Relaxed point defects in Zn4Se3S (P-43m)

Each is one defect in a periodic cell, named by the atoms that it adds and removes. Nearby atoms may have rearranged, and its site needn't be the most stable one. Unless it was free, the lattice is the bulk crystal's, which may come from another functional.

One interstitial O atom (OS6Se18Zn24, charge +2), loosely relaxed in r2SCAN:
49
Lattice="-5.5974 -5.5974 5.5974 -5.5974 5.5974 5.5974 -5.5974 0 -11.1948" pbc="T T T"
Zn -6.891 1.295 -7.024
Se -8.324 -2.721 -5.666
S -5.56 -0.012 -5.613
Se -8.293 2.711 -5.602
Zn -12.519 -1.4 -4.268
Zn -9.535 -4.16 -4.205
Zn -6.919 -1.324 -4.228
Zn -9.797 1.329 -4.249
Zn -4.272 1.4 -4.24
Se -11.15 -2.86 -2.88
Se -5.612 -2.802 -2.811
Se -13.925 0.036 -2.844
Se -8.386 -0.006 -2.797
Se -2.892 -0.028 -2.776
Se -11.133 2.81 -2.824
Se -5.598 2.803 -2.774
Zn -15.159 -1.443 -1.411
Zn -9.839 -1.377 -1.395
Zn -12.496 1.37 -1.375
Zn -6.976 1.373 -1.358
Zn -6.971 -4.189 -1.342
Zn -4.329 -1.362 -1.314
Zn -9.793 4.232 -1.347
Se -8.423 -2.793 0.004
O -15.824 0.004 -0.03
S -11.184 -0.01 -0.022
S -5.647 0.016 0.033
S -0.637 -0.009 -0.002
Se -8.39 2.796 0.025
Zn -12.501 -1.387 1.341
Zn -7.008 -1.34 1.368
Zn -9.838 1.359 1.351
Zn -4.338 1.404 1.391
Zn -6.999 4.249 1.399
Se -5.635 -2.797 2.807
Se -13.922 -0.034 2.811
Se -8.419 0.018 2.81
Se -2.863 0.024 2.789
Se -5.62 2.872 2.889
Zn -7.203 -4.018 4.135
Zn -4.286 -1.364 4.241
Zn -9.907 -1.281 4.235
Zn -6.984 1.366 4.253
Se -8.535 -2.71 5.644
S -11.284 0.003 5.617
S -5.599 0.015 5.594
Se -8.531 2.709 5.591
Zn -9.928 1.295 6.987
Zn -7.161 4.007 7.091

One interstitial O atom (OS6Se18Zn24, charge -1, atomic moments summing to 0.8 μB), loosely relaxed in r2SCAN:
49
Lattice="-5.5974 -5.5974 5.5974 -5.5974 5.5974 5.5974 -5.5974 0 -11.1948" pbc="T T T"
Zn -6.903 1.362 -7.023
Se -8.39 -2.693 -5.602
S -11.178 0.006 -5.605
S -5.604 0.004 -5.598
Se -8.389 2.676 -5.601
Zn -9.639 -4.48 -4.409
Zn -12.495 -1.44 -4.284
Zn -6.934 -1.33 -4.216
Zn -9.879 1.365 -4.176
Zn -4.289 1.424 -4.244
Zn -12.58 4.181 -4.188
Se -11.106 -2.876 -2.879
Se -2.849 0.014 -2.861
Se -8.376 0.012 -2.794
Se -11.273 2.724 -2.722
Zn -9.806 -1.412 -1.413
Zn -4.252 -1.331 -1.381
Zn -6.934 1.417 -1.393
Zn -9.882 4.16 -1.323
Zn -15.239 -1.14 -1.2
Zn -12.746 1.116 -1.196
Se -8.373 -2.775 0.027
O -14 -0.009 -0.004
S -11.009 -0.013 -0.002
S -5.595 0.036 -0.003
S -0.186 -0.016 -0.004
Se -8.364 2.791 0.035
Zn -12.749 -1.133 1.189
Zn -6.94 -1.332 1.373
Zn -9.755 1.346 1.393
Zn -4.26 1.414 1.393
Zn -6.931 4.232 1.387
Se -11.26 -2.711 2.729
Se -5.596 -2.81 2.794
Se -2.812 0.014 2.79
Se -11.192 2.784 2.795
Se -8.339 0.012 2.852
Se -5.528 2.89 2.863
Se -14.005 -0.017 3.009
Zn -7.034 -4.25 4.201
Zn -9.854 -1.369 4.201
Zn -4.255 -1.332 4.211
Zn -6.905 1.424 4.241
Zn -12.543 1.377 4.297
Se -8.426 -2.806 5.564
S -11.189 -0.012 5.594
Se -8.419 2.823 5.565
Zn -9.839 1.374 6.895
Se -8.375 -0.023 8.179

One interstitial O atom (OS6Se18Zn24, charge +1, atomic moments summing to 0.7 μB), loosely relaxed in r2SCAN:
49
Lattice="-5.5974 -5.5974 5.5974 -5.5974 5.5974 5.5974 -5.5974 0 -11.1948" pbc="T T T"
Zn -6.903 1.309 -7.023
Se -8.315 -2.734 -5.67
S -5.578 -0.012 -5.627
Se -8.293 2.726 -5.598
Zn -12.522 -1.382 -4.264
Zn -9.799 1.341 -4.254
Zn -4.28 1.389 -4.268
Zn -9.526 -4.167 -4.204
Zn -6.923 -1.329 -4.228
Se -11.15 -2.873 -2.898
Se -5.613 -2.805 -2.803
Se -13.919 0.042 -2.843
Se -8.391 -0.005 -2.799
Se -2.905 -0.008 -2.813
Se -11.137 2.812 -2.825
Se -5.592 2.797 -2.78
Zn -15.151 -1.432 -1.421
Zn -9.838 -1.393 -1.404
Zn -12.481 1.371 -1.376
Zn -6.974 1.373 -1.359
Zn -4.316 -1.355 -1.333
Zn -9.799 4.234 -1.342
Se -8.414 -2.795 -0.003
O -15.837 0.003 -0.024
S -11.175 -0.021 -0.023
S -5.639 0.016 0.033
S -0.649 -0.007 -0.001
Se -8.391 2.792 0.024
Zn -12.5 -1.381 1.352
Zn -7.008 -1.346 1.369
Zn -9.84 1.358 1.358
Zn -4.332 1.408 1.401
Zn -6.998 4.243 1.403
Se -5.634 -2.795 2.811
Se -13.922 -0.045 2.823
Se -8.416 0.017 2.816
Se -2.882 0.021 2.815
Se -5.613 2.882 2.9
Zn -7.227 -4.033 4.096
Zn -9.897 -1.298 4.237
Zn -4.291 -1.356 4.259
Zn -12.563 1.388 4.253
Zn -6.988 1.372 4.253
Se -8.512 -2.724 5.643
S -11.268 -0.006 5.623
S -5.607 0.019 5.6
Se -8.519 2.729 5.604
Zn -9.922 1.3 6.988
Zn -7.184 4.026 7.126

One interstitial O atom (OS12Se36Zn48), loosely relaxed in r2SCAN:
97
Lattice="5.5974 11.1948 5.5974 5.5974 5.5974 -11.1948 -5.5974 11.1948 -5.5974" pbc="T T T"
Se 0.007 14.022 -14.018
Se 2.949 16.842 -13.841
Zn 1.376 15.47 -12.589
Zn 4.337 18.201 -12.444
Se 2.817 8.393 -11.194
S 0.008 11.191 -11.199
Se -2.795 13.991 -11.198
Se 2.787 13.996 -11.208
S 0.004 16.794 -11.194
Se 2.811 19.617 -11.16
Zn 4.237 9.846 -9.833
Zn 1.371 12.552 -9.846
Zn -1.358 15.428 -9.837
Zn 4.23 15.42 -9.841
Zn 1.378 18.149 -9.835
Zn 4.248 21.04 -9.806
Se 2.792 11.192 -8.396
Se -0.012 13.967 -8.408
Se 5.58 13.967 -8.409
Se 2.804 16.782 -8.399
Se 0.005 19.585 -8.399
Se 5.618 19.584 -8.388
Se 2.814 22.403 -8.375
Se 5.58 8.453 -8.342
Zn 4.243 6.944 -6.961
Zn 1.356 9.829 -6.959
Zn 1.367 15.392 -6.988
Zn 6.932 15.4 -6.978
Zn 4.248 18.143 -6.967
Zn 1.366 21.026 -6.967
Zn 6.97 21.029 -6.959
Zn 4.268 23.773 -6.96
Zn 6.955 9.86 -6.912
Zn -1.374 12.539 -6.943
Zn 4.224 12.543 -6.949
Se 2.788 8.378 -5.604
S 0 11.194 -5.594
S 5.563 11.18 -5.57
Se 8.302 13.881 -5.641
Se 2.796 13.983 -5.592
Se -2.736 14.067 -5.61
S 0.032 16.773 -5.641
S 5.609 16.782 -5.604
Se 2.817 19.593 -5.611
O -4.636 11.266 -4.842
Zn 9.685 15.29 -4.26
Zn 1.414 18.098 -4.302
Zn 1.347 6.959 -4.234
Zn 4.212 9.805 -4.23
Zn -1.403 9.872 -4.229
Zn 6.914 12.51 -4.199
Zn 1.356 12.552 -4.218
Zn 4.243 15.425 -4.247
Zn -1.305 15.462 -4.236
Zn 6.974 18.143 -4.24
Zn 4.24 21.033 -4.236
Zn -3.962 12.818 -3.964
Se -0.042 19.455 -2.921
Se 0.021 2.802 -2.799
Se -2.801 5.606 -2.801
Se 2.8 5.601 -2.814
Se -0.016 8.401 -2.817
Se 2.796 11.186 -2.794
Se 0.03 14.017 -2.78
Se 5.593 13.994 -2.79
Se 2.826 16.794 -2.8
Se 8.405 16.777 -2.81
Se 5.604 19.586 -2.807
Se 2.785 22.372 -2.794
Zn 1.346 20.851 -1.547
Zn 1.37 4.253 -1.362
Zn 4.246 6.945 -1.376
Zn -1.362 6.968 -1.365
Zn 1.35 9.823 -1.375
Zn 4.233 12.55 -1.359
Zn 1.389 15.442 -1.357
Zn 6.961 15.432 -1.363
Zn -1.375 18.101 -1.377
Zn 4.241 18.165 -1.348
S -0.005 5.596 -0.007
Se 2.787 8.375 -0.026
S 5.598 11.185 -0.003
Se 2.818 13.992 0.015
S 0.007 16.789 0.004
S 5.598 16.788 -0.001
Se 2.788 19.609 -0.016
S 0.056 11.184 0.055
Zn 4.229 9.803 1.323
Zn 1.368 18.166 1.35
Zn 1.362 6.947 1.352
Zn 6.97 12.544 1.356
Zn 1.405 12.553 1.393
Zn 4.241 15.439 1.369
Se 2.785 5.568 2.786
Se 2.814 11.145 2.805
Zn 4.224 12.577 4.191
S 5.377 10.87 5.351

One interstitial Ni atom (NiS6Se18Zn24, charge +2, atomic moments summing to 1.8 μB), relaxed in r2SCAN:
49
Lattice="-5.5974 -5.5974 5.5974 -5.5974 5.5974 5.5974 -5.5974 0 -11.1948" pbc="T T T"
Se -8.383 -0.014 -8.378
Zn -6.984 1.372 -6.957
S -5.548 0.052 -5.647
Se -8.392 2.8 -5.574
Se -8.418 -2.788 -5.525
Zn -9.971 -4.353 -4.357
Zn -6.853 -1.25 -4.331
Zn -9.87 1.357 -4.265
Zn -4.224 1.375 -4.227
Se -11.133 -2.793 -2.804
Ni -8.386 -2.82 -2.801
Se -5.657 -2.791 -2.789
Se -8.394 -0.053 -2.796
Se -13.981 -0.006 -2.764
Se -2.807 -0.004 -2.828
Se -11.195 2.797 -2.796
Se -5.597 2.794 -2.797
Zn -12.565 1.373 -1.364
Zn -9.837 4.223 -1.368
Zn -9.934 -1.256 -1.262
Zn -4.222 -1.318 -1.339
Zn -6.924 1.357 -1.326
Se -8.369 -2.787 -0.068
S -5.574 0.01 0.01
Se -8.396 2.802 -0.016
S -11.239 0.049 0.052
Zn -12.546 -1.375 1.376
Zn -6.908 -1.323 1.372
Zn -9.81 1.374 1.363
Zn -4.218 1.366 1.385
Zn -6.951 4.202 1.386
Se -5.596 -2.805 2.798
Se -8.41 -0.012 2.781
Se -13.989 0.077 2.8
Se -5.596 2.775 2.8
Zn -6.986 -4.228 4.207
Zn -9.785 -1.408 4.239
Zn -4.288 -1.322 4.228
Zn -6.978 1.366 4.214
Zn -4.239 4.199 4.217
Zn -12.418 1.243 4.365
S -5.667 5.524 5.54
Se -8.365 -2.817 5.627
S -5.62 0.013 5.591
Se -8.426 2.778 5.572
S -11.119 -0.074 5.656
Zn -6.966 -1.321 6.945
Zn -9.802 1.367 6.993
Zn -7.005 4.191 6.953

One interstitial Ni atom (NiS6Se18Zn24, charge +4, atomic moments summing to 3.3 μB), relaxed in r2SCAN:
49
Lattice="-5.5974 -5.5974 5.5974 -5.5974 5.5974 5.5974 -5.5974 0 -11.1948" pbc="T T T"
Se -8.386 -0.038 -8.388
Zn -6.97 1.354 -6.954
S -5.543 0.029 -5.654
Se -8.381 2.769 -5.574
Se -8.426 -2.816 -5.526
Zn -6.848 -1.276 -4.351
Zn -9.959 -4.387 -4.34
Zn -12.516 -1.346 -4.241
Zn -9.841 1.317 -4.239
Zn -4.222 1.36 -4.242
Se -11.123 -2.817 -2.798
Ni -8.398 -2.811 -2.797
Se -5.664 -2.818 -2.793
Se -8.387 -0.097 -2.794
Se -13.979 -0.038 -2.775
Se -2.808 -0.032 -2.823
Se -11.195 2.745 -2.794
Se -5.589 2.77 -2.805
Zn -4.259 -1.357 -1.351
Zn -9.839 4.212 -1.368
Zn -6.931 1.321 -1.35
Zn -12.566 1.355 -1.341
Zn -9.935 -1.275 -1.24
Se -8.361 -2.813 -0.066
S -5.568 -0.007 0.003
Se -8.406 2.747 -0.022
S -11.246 0.022 0.06
Zn -6.908 -1.351 1.34
Zn -12.553 -1.379 1.381
Zn -9.835 1.349 1.363
Zn -4.225 1.329 1.372
Zn -6.984 4.179 1.362
Se -5.594 -2.829 2.799
Se -14 0.041 2.8
Se -8.394 -0.039 2.783
Se -5.598 2.752 2.788
Zn -6.978 -4.276 4.228
Zn -9.806 -1.416 4.247
Zn -6.971 1.329 4.239
Zn -4.238 4.172 4.234
Zn -4.275 -1.355 4.255
Zn -12.443 1.21 4.337
S -5.66 5.494 5.544
Se -8.358 -2.829 5.62
S -5.604 -0.003 5.589
Se -8.423 2.754 5.576
S -11.138 -0.096 5.652
Zn -9.826 1.32 6.977
Zn -6.984 4.172 6.976

One interstitial Ni atom (NiS6Se18Zn24, charge -2), relaxed in r2SCAN:
49
Lattice="-5.5974 -5.5974 5.5974 -5.5974 5.5974 5.5974 -5.5974 0 -11.1948" pbc="T T T"
Zn -6.96 1.257 -7.071
Se -8.469 2.52 -5.698
Se -8.307 -2.616 -5.589
S -5.56 0.013 -5.629
Zn -9.835 -4.403 -4.408
Zn -9.879 1.229 -4.266
Zn -4.252 1.387 -4.264
Zn -6.942 -1.232 -4.215
Se -11.171 -2.876 -2.886
Se -2.863 -0.04 -2.88
Se -11.195 2.791 -2.867
Se -5.625 -2.794 -2.798
Se -5.664 2.791 -2.843
Se -8.438 -0.009 -2.731
Zn -12.665 1.34 -1.577
Zn -9.943 -1.377 -1.352
Zn -4.264 -1.369 -1.384
Zn -6.985 1.363 -1.35
Zn -9.844 4.197 -1.359
Zn -6.969 -4.208 -1.283
Zn -14.721 -0.639 -0.64
S -0.253 -0.038 -0.071
Se -8.416 -2.749 0.025
S -5.626 -0.023 -0.012
Se -8.384 2.8 0.019
S -11.105 0.072 0.055
Ni -13.223 0.638 0.567
Zn -12.774 -1.527 1.27
Zn -6.96 -1.362 1.395
Zn -9.784 1.367 1.397
Zn -4.331 1.38 1.379
Zn -6.907 4.149 1.417
Se -2.855 -0.06 2.71
Se -5.606 -2.853 2.783
Se -8.387 -0.013 2.838
Se -5.512 2.846 2.854
Se -13.965 0.019 2.969
Zn -7.075 -4.271 4.158
Zn -9.903 -1.362 4.203
Zn -4.247 -1.37 4.219
Zn -6.901 1.402 4.161
Se -8.496 -2.854 5.516
Se -8.45 2.743 5.525
S -5.66 -0.07 5.55
S -11.231 -0.031 5.599
Zn -6.98 -1.486 6.851
Zn -9.852 1.318 6.898
Zn -7.043 4.17 6.894
Se -8.415 -0.091 8.171

One interstitial Ni atom (NiS6Se18Zn24, charge -1, atomic moments summing to 0.7 μB), relaxed in r2SCAN:
49
Lattice="-5.5974 -5.5974 5.5974 -5.5974 5.5974 5.5974 -5.5974 0 -11.1948" pbc="T T T"
Zn -6.975 1.276 -7.048
Se -8.438 2.601 -5.651
Se -8.381 -2.691 -5.616
S -5.597 -0.013 -5.628
Zn -9.894 -4.296 -4.32
Zn -9.881 1.259 -4.262
Zn -4.253 1.349 -4.265
Zn -6.963 -1.31 -4.232
Se -2.838 -0.043 -2.864
Se -11.197 2.803 -2.868
Se -11.212 -2.831 -2.847
Se -5.623 -2.806 -2.815
Se -8.43 -0.021 -2.768
Se -5.621 2.76 -2.805
Zn -12.62 1.362 -1.559
Zn -9.895 -1.396 -1.372
Zn -4.258 -1.37 -1.386
Zn -9.865 4.185 -1.358
Zn -6.987 1.338 -1.349
Zn -14.75 -0.68 -0.681
Se -8.424 -2.796 -0.003
S -11.155 0.021 0.014
S -5.62 -0.029 -0.012
S -0.161 -0.001 -0.029
Se -8.392 2.794 0.001
Ni -13.226 0.641 0.627
Zn -12.668 -1.553 1.346
Zn -6.989 -1.366 1.352
Zn -9.814 1.355 1.361
Zn -4.33 1.384 1.383
Zn -6.903 4.137 1.416
Se -2.847 -0.048 2.73
Se -5.631 -2.84 2.758
Se -8.399 -0.007 2.804
Se -13.999 0.005 2.894
Se -5.498 2.855 2.861
Zn -6.906 1.406 4.141
Zn -7.042 -4.264 4.17
Zn -9.866 -1.362 4.212
Zn -4.291 -1.366 4.177
Zn -12.558 1.368 4.268
Se -8.468 -2.851 5.536
Se -8.433 2.755 5.527
S -11.231 -0.038 5.582
S -5.652 -0.049 5.551
Zn -6.997 -1.444 6.866
Zn -9.866 1.338 6.888
Zn -7.032 4.19 6.894
Se -8.418 -0.041 8.223

One interstitial Ni atom (NiS6Se18Zn24, charge +1, atomic moments summing to 0.9 μB), loosely relaxed in r2SCAN:
49
Lattice="-5.5974 -5.5974 5.5974 -5.5974 5.5974 5.5974 -5.5974 0 -11.1948" pbc="T T T"
Zn -6.973 1.337 -6.976
Se -8.394 -2.747 -5.603
S -5.604 0.016 -5.594
Se -8.413 2.769 -5.626
Zn -9.907 -4.254 -4.264
Zn -9.823 1.33 -4.259
Zn -6.941 -1.317 -4.199
Zn -4.217 1.354 -4.231
Se -11.173 2.816 -2.854
Se -11.22 -2.813 -2.816
Se -5.588 -2.777 -2.779
Se -8.399 0.021 -2.783
Se -2.799 -0.006 -2.801
Se -5.567 2.765 -2.767
Zn -12.6 1.411 -1.543
Zn -9.796 -1.428 -1.43
Zn -4.222 -1.34 -1.339
Zn -6.954 1.357 -1.33
Zn -9.92 4.185 -1.305
Se -8.403 -2.789 0.013
S -11.134 0.017 0.017
S -5.592 0 0.017
Se -8.383 2.827 -0.007
Ni -12.924 0.89 0.886
Zn -1.386 -1.36 1.333
Zn -12.58 -1.539 1.414
Zn -6.958 -1.349 1.364
Zn -9.767 1.408 1.406
Zn -4.235 1.365 1.373
Zn -6.945 4.244 1.378
Se -5.615 -2.823 2.78
Se -13.982 -0.001 2.847
Se -8.384 -0.002 2.81
Se -2.803 -0.023 2.796
Se -5.601 2.792 2.799
Zn -6.981 -4.234 4.224
Zn -9.821 -1.347 4.245
Zn -4.337 -1.322 4.155
Zn -6.969 1.374 4.233
Zn -4.25 4.234 4.223
Zn -12.528 1.391 4.285
Se -8.408 -2.814 5.59
S -11.192 -0.008 5.598
S -5.612 -0.009 5.595
Se -8.402 2.793 5.594
S -5.613 5.587 5.575
Zn -6.978 -1.379 6.928
Zn -9.837 1.363 6.936
Se -8.422 -0.023 8.358

One interstitial Ni atom (NiS6Se18Zn24, charge +3, atomic moments summing to 1.1 μB), relaxed in r2SCAN:
49
Lattice="-5.5974 -5.5974 5.5974 -5.5974 5.5974 5.5974 -5.5974 0 -11.1948" pbc="T T T"
Se -8.388 -0.018 -8.381
Zn -6.983 1.374 -6.965
S -5.554 0.05 -5.654
Se -8.388 2.797 -5.579
Se -8.417 -2.794 -5.506
Zn -9.975 -4.373 -4.351
Zn -6.859 -1.223 -4.324
Zn -9.867 1.363 -4.264
Zn -4.227 1.377 -4.246
Se -11.118 -2.796 -2.798
Ni -8.392 -2.822 -2.798
Se -5.667 -2.793 -2.793
Se -13.974 -0.002 -2.762
Se -8.394 -0.033 -2.8
Se -2.812 0 -2.828
Se -11.202 2.789 -2.796
Se -5.591 2.784 -2.799
Zn -9.841 4.224 -1.372
Zn -4.228 -1.308 -1.336
Zn -9.924 -1.223 -1.266
Zn -12.56 1.378 -1.345
Zn -6.929 1.36 -1.327
Se -8.371 -2.796 -0.087
S -5.574 0.015 0.01
Se -8.401 2.796 -0.013
S -11.236 0.046 0.06
Zn -12.547 -1.374 1.38
Zn -6.912 -1.312 1.361
Zn -9.811 1.375 1.371
Zn -4.219 1.368 1.372
Zn -6.961 4.209 1.38
Se -5.597 -2.8 2.799
Se -8.404 -0.016 2.786
Se -13.992 0.058 2.8
Se -5.598 2.765 2.799
Zn -6.973 -4.235 4.211
Zn -9.784 -1.405 4.239
Zn -4.286 -1.315 4.237
Zn -6.974 1.367 4.229
Zn -4.234 4.203 4.213
Zn -12.415 1.225 4.356
S -5.665 5.513 5.539
Se -8.352 -2.821 5.622
S -5.618 0.013 5.593
Se -8.438 2.774 5.574
S -11.12 -0.084 5.655
Zn -6.955 -1.313 6.95
Zn -9.813 1.36 6.992
Zn -7.003 4.196 6.956

One interstitial Ni atom (NiS12Se36Zn48), relaxed in r2SCAN:
97
Lattice="5.5974 11.1948 5.5974 5.5974 5.5974 -11.1948 -5.5974 11.1948 -5.5974" pbc="T T T"
Se 2.809 16.802 -13.921
Zn 4.236 12.555 -12.555
Zn 1.313 15.398 -12.544
Zn 4.251 18.182 -12.518
Se 2.808 8.392 -11.199
S 5.593 11.198 -11.193
Se 2.798 13.995 -11.2
S -0.004 16.792 -11.193
Se 2.786 19.6 -11.177
S 5.589 22.385 -11.186
Zn 4.243 9.826 -9.835
Zn 1.379 12.541 -9.837
Zn 6.965 12.55 -9.825
Zn -1.368 15.433 -9.835
Zn 4.236 15.43 -9.834
Zn 1.363 18.145 -9.823
Zn 4.229 21.025 -9.826
Zn 6.956 23.728 -9.828
Se 2.804 5.602 -8.4
Se 5.616 8.379 -8.419
Se 2.806 11.184 -8.396
Se 8.398 11.208 -8.375
Se 0.011 13.999 -8.417
Se 5.59 13.984 -8.399
Se 2.8 16.785 -8.396
Se 5.602 19.586 -8.4
Se 2.798 22.387 -8.389
Se 5.59 25.178 -8.409
Zn -1.383 12.567 -7.061
Zn 4.25 6.963 -6.972
Zn 1.361 9.793 -6.999
Zn 6.956 9.823 -6.97
Zn 4.235 12.549 -6.951
Zn 1.363 15.426 -6.957
Zn 6.957 15.422 -6.972
Zn 4.244 18.145 -6.965
Zn 1.358 21.021 -6.968
Zn 6.965 21.017 -6.968
Zn 4.236 23.747 -6.957
Se 2.802 2.801 -5.604
Se 2.802 8.391 -5.607
S 0.075 11.202 -5.602
S 5.598 11.183 -5.597
Se 2.81 14 -5.598
Se 8.386 13.99 -5.598
Se -2.789 14.066 -5.587
S 0.017 16.802 -5.596
S 5.606 16.787 -5.605
S 11.181 16.773 -5.605
Se 2.802 19.583 -5.615
S 5.609 22.386 -5.608
Ni -1.75 12.032 -4.745
Zn -4.229 12.524 -4.273
Zn 4.241 21.018 -4.267
Zn 1.38 6.944 -4.248
Zn -1.372 9.726 -4.234
Zn 4.226 9.83 -4.236
Zn 6.96 12.544 -4.235
Zn 1.383 12.565 -4.221
Zn 4.244 15.429 -4.243
Zn 9.816 15.423 -4.238
Zn -1.345 15.471 -4.211
Zn 6.97 18.146 -4.249
Zn 1.379 18.155 -4.23
Se -2.793 5.591 -2.795
Se 2.803 5.595 -2.79
Se 0.019 8.375 -2.798
Se 5.591 8.392 -2.802
Se 2.807 11.194 -2.789
Se 0.01 14.009 -2.783
Se 5.6 13.989 -2.801
Se 2.806 16.781 -2.804
Se 0.007 19.588 -2.8
Se 5.586 19.576 -2.82
Se 2.784 22.372 -2.85
Zn 1.317 4.247 -1.4
Zn 4.24 6.959 -1.353
Zn 1.363 9.836 -1.365
Zn 4.239 12.555 -1.36
Zn 1.366 15.441 -1.351
Zn 6.966 15.425 -1.377
Zn 4.244 18.133 -1.374
Zn -1.354 18.163 -1.352
Zn 1.377 21.033 -1.363
Se 2.794 8.39 0.001
S 0.012 11.193 0.009
S 5.591 11.184 -0.009
Se 2.804 13.994 0.002
S 5.608 16.781 -0.007
Se 2.781 19.542 -0.02
Zn 6.955 12.552 1.33
Zn 4.235 9.824 1.361
Zn 1.377 12.551 1.366
Zn 4.237 15.431 1.356
Se 2.803 11.186 2.798
Se 5.593 13.977 2.784
Zn 4.235 12.546 4.232

One interstitial Co atom (CoS6Se18Zn24, charge +3, atomic moments summing to 2.1 μB), relaxed in r2SCAN:
49
Lattice="-5.5974 -5.5974 5.5974 -5.5974 5.5974 5.5974 -5.5974 0 -11.1948" pbc="T T T"
Se -8.384 -0.045 -8.375
Zn -6.978 1.348 -6.962
S -5.541 0.026 -5.652
Se -8.391 2.766 -5.588
Se -8.431 -2.811 -5.493
Zn -9.964 -4.433 -4.329
Zn -6.859 -1.225 -4.318
Zn -9.87 1.345 -4.253
Zn -4.208 1.359 -4.251
Se -11.114 -2.821 -2.805
Co -8.395 -2.834 -2.798
Se -5.673 -2.819 -2.792
Se -13.987 -0.029 -2.762
Se -8.395 -0.03 -2.797
Se -2.803 -0.03 -2.833
Se -11.21 2.766 -2.786
Se -5.577 2.763 -2.808
Zn -9.828 4.187 -1.36
Zn -4.226 -1.338 -1.348
Zn -9.932 -1.227 -1.274
Zn -6.921 1.343 -1.338
Zn -12.581 1.362 -1.346
Se -8.36 -2.814 -0.103
S -5.574 -0.014 0
Se -8.394 2.76 -0.001
S -11.248 0.027 0.057
Zn -12.55 -1.408 1.373
Zn -6.909 -1.343 1.355
Zn -9.813 1.344 1.37
Zn -4.221 1.328 1.372
Zn -6.956 4.175 1.386
Se -5.596 -2.833 2.801
Se -13.993 -0.014 2.8
Se -8.405 -0.049 2.781
Se -5.595 2.729 2.801
Zn -6.978 -4.26 4.214
Zn -9.781 -1.428 4.245
Zn -4.287 -1.341 4.242
Zn -6.974 1.327 4.229
Zn -4.241 4.174 4.214
Zn -12.422 1.166 4.333
S -5.668 5.49 5.54
Se -8.357 -2.848 5.632
S -5.617 -0.012 5.599
Se -8.432 2.749 5.567
S -11.122 -0.109 5.658
Zn -6.962 -1.335 6.953
Zn -9.812 1.341 6.985
Zn -7.008 4.171 6.959

One interstitial Co atom (CoS6Se18Zn24, charge +1, atomic moments summing to 2 μB), relaxed in r2SCAN:
49
Lattice="-5.5974 -5.5974 5.5974 -5.5974 5.5974 5.5974 -5.5974 0 -11.1948" pbc="T T T"
Se -8.387 -0.009 -8.395
Zn -6.98 1.368 -6.963
Se -8.41 -2.789 -5.578
S -5.567 0.034 -5.627
Se -8.392 2.802 -5.588
Zn -9.913 -4.316 -4.314
Zn -6.885 -1.288 -4.304
Zn -9.846 1.359 -4.256
Zn -4.224 1.374 -4.225
Se -11.174 -2.797 -2.802
Co -8.386 -2.816 -2.801
Se -5.615 -2.795 -2.792
Se -13.99 -0.004 -2.781
Se -8.393 -0.015 -2.797
Se -2.802 -0.005 -2.814
Se -11.195 2.793 -2.804
Se -5.594 2.793 -2.788
Zn -12.566 1.371 -1.367
Zn -9.84 4.221 -1.365
Zn -9.899 -1.294 -1.291
Zn -4.235 -1.336 -1.349
Zn -6.945 1.36 -1.336
Se -8.377 -2.789 -0.015
S -11.22 0.03 0.031
S -5.585 0.007 0.009
Se -8.397 2.802 -0.004
Zn -12.544 -1.377 1.373
Zn -6.929 -1.336 1.376
Zn -9.813 1.368 1.37
Zn -4.222 1.366 1.377
Zn -6.954 4.211 1.38
Se -5.595 -2.804 2.8
Se -13.992 0.016 2.801
Se -8.405 -0.009 2.799
Se -5.597 2.781 2.802
Zn -6.977 -4.229 4.216
Zn -9.804 -1.393 4.247
Zn -4.264 -1.336 4.227
Zn -6.975 1.367 4.226
Zn -4.238 4.211 4.222
Zn -12.475 1.282 4.319
Se -8.373 -2.81 5.618
S -11.156 -0.043 5.633
S -5.609 0.009 5.591
Se -8.417 2.788 5.584
S -5.634 5.558 5.563
Zn -6.956 -1.335 6.954
Zn -9.816 1.366 6.98
Zn -6.982 4.206 6.952

One interstitial Co atom (CoS6Se18Zn24, charge -1), relaxed in r2SCAN:
49
Lattice="-5.5974 -5.5974 5.5974 -5.5974 5.5974 5.5974 -5.5974 0 -11.1948" pbc="T T T"
Zn -6.972 1.275 -7.054
Se -8.402 -2.712 -5.637
S -5.611 -0.034 -5.634
Se -8.442 2.574 -5.644
Zn -9.854 -4.225 -4.302
Zn -9.914 1.255 -4.268
Zn -4.241 1.304 -4.272
Zn -6.983 -1.325 -4.239
Se -2.811 -0.051 -2.853
Se -11.228 2.801 -2.892
Se -11.24 -2.812 -2.848
Se -5.629 -2.797 -2.822
Se -8.448 -0.031 -2.785
Se -5.578 2.698 -2.769
Zn -12.637 1.384 -1.499
Zn -9.922 -1.402 -1.373
Zn -4.257 -1.366 -1.386
Zn -9.896 4.155 -1.388
Zn -7.003 1.311 -1.348
Zn -14.639 -0.686 -0.599
S -11.165 0.111 -0.111
Se -8.442 -2.799 -0.001
S -5.629 -0.038 -0.008
S -0.07 0.032 -0.03
Se -8.389 2.808 -0.019
Co -13.084 0.513 0.825
Zn -9.849 1.381 1.315
Zn -12.639 -1.658 1.422
Zn -7.008 -1.363 1.354
Zn -4.33 1.386 1.375
Zn -6.891 4.141 1.397
Se -5.637 -2.824 2.748
Se -2.836 -0.046 2.711
Se -8.442 0.007 2.768
Se -5.503 2.853 2.85
Se -14.058 0.031 2.884
Zn -6.935 1.409 4.108
Zn -7.007 -4.261 4.178
Zn -9.858 -1.358 4.213
Zn -4.294 -1.35 4.164
Zn -12.579 1.378 4.247
Se -8.453 -2.846 5.539
S -5.681 -0.045 5.531
Se -8.427 2.765 5.526
S -11.236 -0.022 5.562
Zn -7.022 -1.407 6.891
Zn -9.874 1.348 6.888
Zn -6.997 4.223 6.859
Se -8.445 -0.017 8.277
